Relaxed structures: amorphous Si95Al5 oxynitride with 53% N

A learned potential made each cell by melting and quenching, and DFT then relaxed it at 0 K.

A cell of the glass, with its volume free (Al2N32O27Si36), relaxed in r2SCAN+rVV10:
97
Lattice="10.5239 0 0 0 10.5239 0 0 0 10.5239" pbc="T T T"
N 10.167 2.535 0.122
O 1.615 4.511 0.394
N 3.141 6.755 0.373
O 3.499 0.66 0.488
Si 5.219 3.824 0.59
Si 3.307 8.382 0.726
Si 6.267 9.159 0.65
Si 1.747 0.245 0.79
O 9.533 8.815 0.795
N 8.441 4.251 1.133
Si 8.705 7.443 1.05
Si 7.144 1.66 1.189
Si 2.689 5.421 1.287
N 6.25 0.272 1.434
N 4.674 9.026 1.424
O 4.002 4.439 1.472
O 6.062 2.85 1.569
Si 9.498 2.94 1.624
N 7.103 7.907 1.6
N 2.086 9.305 1.62
Si 4.6 0.183 1.79
O 1.413 1.347 1.93
O 8.5 1.73 2.087
N 9.525 6.45 2.259
Si 8.423 5.147 2.551
O 10.498 3.446 2.824
N 2.075 6.043 2.835
O 3.83 1.064 2.933
O 4.716 6.69 2.852
Si 6.249 7.247 2.957
N 7.007 5.774 3.276
Si 0.407 6.544 3.271
Si 1.872 9.144 3.325
Si 2.224 1.427 3.368
N 0.489 8.225 3.747
O 8.43 3.957 3.756
Si 3.407 6.764 3.792
O 3.158 8.369 3.899
O 8.486 9.701 4.156
N 1.795 0.041 4.271
N 1.84 2.818 4.306
O 6.298 8.207 4.331
Si 0.239 3.761 4.49
Si 7.189 4.66 4.55
N 10.51 5.541 4.634
Si 9.871 9.009 4.73
O 6.072 3.597 4.961
Si 7.439 8.956 5.185
O 8.897 7.692 5.307
N 3.673 6.463 5.442
O 7.862 5.383 5.819
Si 9.318 6.143 5.78
O 4.134 2.207 5.882
Si 2.562 2.637 5.856
N 10.38 9.898 6.046
Si 1.486 10.375 6.01
N 10.141 3.411 6.129
Si 5.367 3.168 6.342
O 2.417 4.148 6.404
Si 3.482 7.769 6.618
N 1.638 1.444 6.702
N 7.346 9.612 6.715
Si 3.428 5.346 6.779
N 2.553 9.28 6.828
Si 0.242 2.237 7.283
N 4.836 4.526 7.282
N 9.75 6.129 7.435
N 4.834 8.575 7.381
Al 9.068 10.167 7.394
O 6.294 2.657 7.599
Si 9.864 4.442 7.703
N 2.85 6.582 7.738
O 7.287 7.244 7.828
Si 6.458 8.683 7.98
N 9.536 1.331 8.071
Si 3.691 9.608 8.125
O 3.924 0.649 8.434
N 0.677 3.599 8.375
Si 8.785 7.22 8.5
Si 5.61 3.799 8.642
N 9.381 8.824 8.606
N 8.615 3.947 8.811
Al 2.311 7.122 9.315
Si 8.956 2.292 9.365
N 6.378 9.218 9.549
Si 3.604 1.644 9.646
O 3.137 8.874 9.565
O 2.053 2.028 9.844
N 4.581 2.953 9.755
O 0.773 7.606 9.835
Si 10.409 8.936 9.929
Si 1.014 3.291 10.004
N 6.264 4.681 9.992
O 7.625 1.758 10.144
Si 7.989 4.901 10.118
N 8.593 6.516 10.084
O 0.762 10.335 10.11

A cell of the glass, with its volume free (Al2N32O27Si36), relaxed in r2SCAN+rVV10:
97
Lattice="10.3912 0 0 0 10.3912 0 0 0 10.3912" pbc="T T T"
Si 0.408 2.191 0.04
N 3.023 3.845 0.046
O 9.571 1.134 0.065
Si 0.459 5.067 0.211
N 0.18 9.006 0.202
O 10.09 3.633 0.255
O 9.507 6.153 0.41
Si 1.932 8.93 0.421
N 4.254 1.134 0.615
O 2.448 7.364 0.8
Si 9.497 10.149 0.937
Si 3.223 2.576 1.044
O 7.932 9.855 1.097
N 1.613 1.888 1.214
Si 6.937 8.515 1.187
O 5.438 9.125 1.596
N 1.214 5.163 1.798
N 2.605 9.736 1.826
Si 4.339 10.274 1.869
Si 9.087 6.727 2.05
Si 2.518 6.317 2.101
N 7.608 7.357 2.125
Si 1.525 0.607 2.317
O 4.038 5.646 2.311
N 10.214 0.24 2.435
O 0.049 7.665 2.396
N 3.697 3.009 2.691
O 9.137 5.294 2.823
Si 0.142 4.496 3.087
Si 4.376 4.416 3.339
N 4.703 0.609 3.422
Si 9.522 1.458 3.391
O 7.875 1.625 3.383
N 10.111 2.975 3.68
N 2.321 7.092 3.67
Si 0.791 7.862 3.835
N 2.043 1.106 3.883
Si 3.559 1.836 3.904
N 5.994 3.941 3.994
Si 6.938 2.503 4.391
O 0.772 5.138 4.423
O 6.131 8.993 4.589
O 9.935 7.379 4.702
O 1.169 9.177 4.701
Si 5.437 0.021 4.835
N 3.609 4.861 4.832
O 10.054 0.906 4.968
Si 1.226 0.312 5.13
Si 3.077 6.493 5.119
Si 6.724 4.84 5.315
N 7.247 6.431 5.283
O 7.896 3.538 5.435
N 6.404 1.302 5.524
N 3.855 2.306 5.551
Al 9.695 2.653 5.672
Si 6.365 7.864 5.728
Si 8.797 7.084 5.752
N 4.502 7.21 5.809
Si 0.548 5.244 6.004
O 4.34 10.138 6.027
Si 3.912 3.875 6.194
N 8.134 8.567 6.233
N 1.877 6.277 6.44
O 9.506 5.835 6.522
N 0.511 3.638 6.597
N 1.891 0.63 6.67
Si 3.554 1.02 6.663
O 8.698 1.252 6.816
N 5.609 4.769 6.787
Si 7.061 1.31 7.141
Si 8.684 9.877 7.187
Si 4.829 6.497 7.299
O 6.046 7.682 7.532
N 3.1 3.787 7.677
O 6.857 2.652 7.973
Si 1.395 3.557 8.045
N 10.214 9.824 7.963
N 7.131 10.203 7.987
O 4.106 1.299 8.164
Si 2.044 6.369 8.162
Si 1.209 0.46 8.259
Si 6.507 4.185 8.274
N 3.745 6.173 8.557
O 9.204 7.5 8.567
O 7.669 5.177 8.675
O 1.45 7.753 8.728
N 1.002 2.085 8.827
Si 6.286 8.904 8.765
N 1.11 5.114 8.957
Si 10.385 8.451 8.976
Si 3.805 4.464 9.168
O 4.859 9.47 9.234
O 5.388 4.208 9.397
N 2.305 10.086 9.438
Si 3.896 0.361 9.5
Al 8.148 6.59 9.581
N 6.908 7.921 9.957
